Relaxed surfaces of PdSn4Ga20O40 (C2/m)

Miller indices refer to the conventional cell with roughly a = 12.1 Å, b = 15.4 Å, c = 9.5 Å, beta = 123.4°. A slab's termination, or an adsorbate's site, needn't be the most stable one. Unless it was free, the lattice is the bulk crystal's, which may come from another functional.

A (20-1) slab (40 Ga, 80 O, 2 Pd and 8 Sn atoms), relaxed in r2SCAN:
130
Lattice="11.1254 0 0 0.4436 11.1165 0 0 0 26.6657" pbc="T T F"
O 4.252 1.937 7.106
O 2.105 4.172 7.106
O 11.161 6.481 7.128
O 8.925 8.576 7.103
O 6.921 10.893 7.128
Ga 5.495 0.998 7.93
Ga 3.339 3.209 7.911
Ga 1.216 5.451 7.93
Ga 10.197 7.704 7.95
Ga 8.104 9.881 7.95
O 6.673 2.119 8.946
O 4.513 4.336 8.941
O 2.383 6.583 8.946
O 11.342 8.862 8.979
O 9.307 10.98 8.979
O 4.494 0.033 9.33
O 2.318 2.228 9.311
O 0.212 4.489 9.33
O 9.217 6.715 9.345
O 7.077 8.942 9.345
O 0.536 0.515 9.406
O 9.554 2.766 9.359
O 7.426 4.999 9.366
O 5.291 7.22 9.366
O 3.145 9.436 9.359
Ga 2.46 0.223 9.517
Ga 0.321 2.449 9.517
Ga 9.337 4.695 9.521
Ga 7.208 6.926 9.514
Ga 5.063 9.142 9.521
Sn 8.183 1.41 10.12
Sn 6.033 3.652 10.117
Sn 3.889 5.882 10.117
Sn 1.735 8.12 10.12
Pd 10.754 10.333 10.181
O 6.83 0.159 11.027
O 4.687 2.373 11.008
O 2.558 4.588 11.008
O 0.431 6.818 11.027
O 9.434 9.065 11.019
Ga 4.965 0.5 11.244
Ga 2.824 2.714 11.236
Ga 0.698 4.941 11.244
Ga 9.708 7.188 11.241
Ga 7.569 9.414 11.241
O 2.823 0.576 11.387
O 9.673 0.717 11.384
O 0.688 2.798 11.387
O 7.551 2.963 11.373
O 9.688 5.018 11.397
O 5.414 5.202 11.369
O 7.562 7.266 11.394
O 3.262 7.426 11.373
O 5.4 9.48 11.397
O 1.102 9.637 11.384
Ga 10.731 1.74 12.497
Ga 8.594 3.974 12.506
Ga 6.464 6.211 12.501
Ga 4.313 8.428 12.506
Ga 2.167 10.653 12.497
O 5.072 0.615 13.19
O 2.931 2.816 13.177
O 0.817 5.044 13.19
O 9.791 7.269 13.186
O 7.654 9.493 13.186
O 0.702 0.675 13.489
O 9.686 2.876 13.476
O 7.549 5.115 13.48
O 5.412 7.339 13.48
O 3.26 9.564 13.476
Ga 4.028 1.751 14.168
Ga 1.91 3.954 14.168
Ga 10.889 6.179 14.159
Ga 8.738 8.397 14.165
Ga 6.609 10.634 14.159
O 7.208 0.528 15.293
O 2.945 0.693 15.278
O 5.086 2.774 15.282
O 0.81 2.915 15.278
O 2.975 4.971 15.282
O 9.802 5.128 15.269
O 0.815 7.181 15.293
O 7.641 7.342 15.272
O 9.788 9.406 15.297
O 5.514 9.59 15.269
Ga 0.809 0.777 15.429
Ga 9.794 2.991 15.421
Ga 7.633 5.194 15.424
Ga 5.494 7.42 15.424
Ga 3.379 9.667 15.421
O 7.929 3.332 15.638
O 5.768 5.542 15.647
O 3.646 7.79 15.638
O 10.072 1.118 15.658
O 1.519 10.019 15.658
Sn 6.576 2.081 16.546
Pd 4.449 4.275 16.484
Sn 2.342 6.488 16.546
Sn 11.313 8.725 16.548
Sn 9.17 10.956 16.548
Ga 3.313 1.042 17.149
Ga 1.173 3.268 17.149
Ga 10.139 5.466 17.145
Ga 5.866 9.913 17.145
Ga 7.995 7.682 17.152
O 5.205 0.725 17.307
O 3.098 2.977 17.26
O 10.264 3.458 17.336
O 0.932 5.172 17.307
O 8.125 5.666 17.321
O 9.912 7.387 17.3
O 5.985 7.893 17.321
O 7.777 9.609 17.3
O 3.865 10.118 17.336
O 1.315 1.263 17.355
O 8.086 1.373 17.719
O 5.895 3.628 17.687
O 3.86 5.746 17.687
O 1.694 8.025 17.719
O 10.689 10.271 17.724
Ga 9.264 2.493 18.735
Ga 7.098 4.726 18.716
Ga 5.006 6.904 18.716
Ga 2.861 9.157 18.735
Ga 0.294 0.283 18.754
O 8.281 3.714 19.537
O 4.042 8.126 19.537
O 10.506 1.554 19.559
O 6.277 6.032 19.563
O 1.972 10.436 19.559
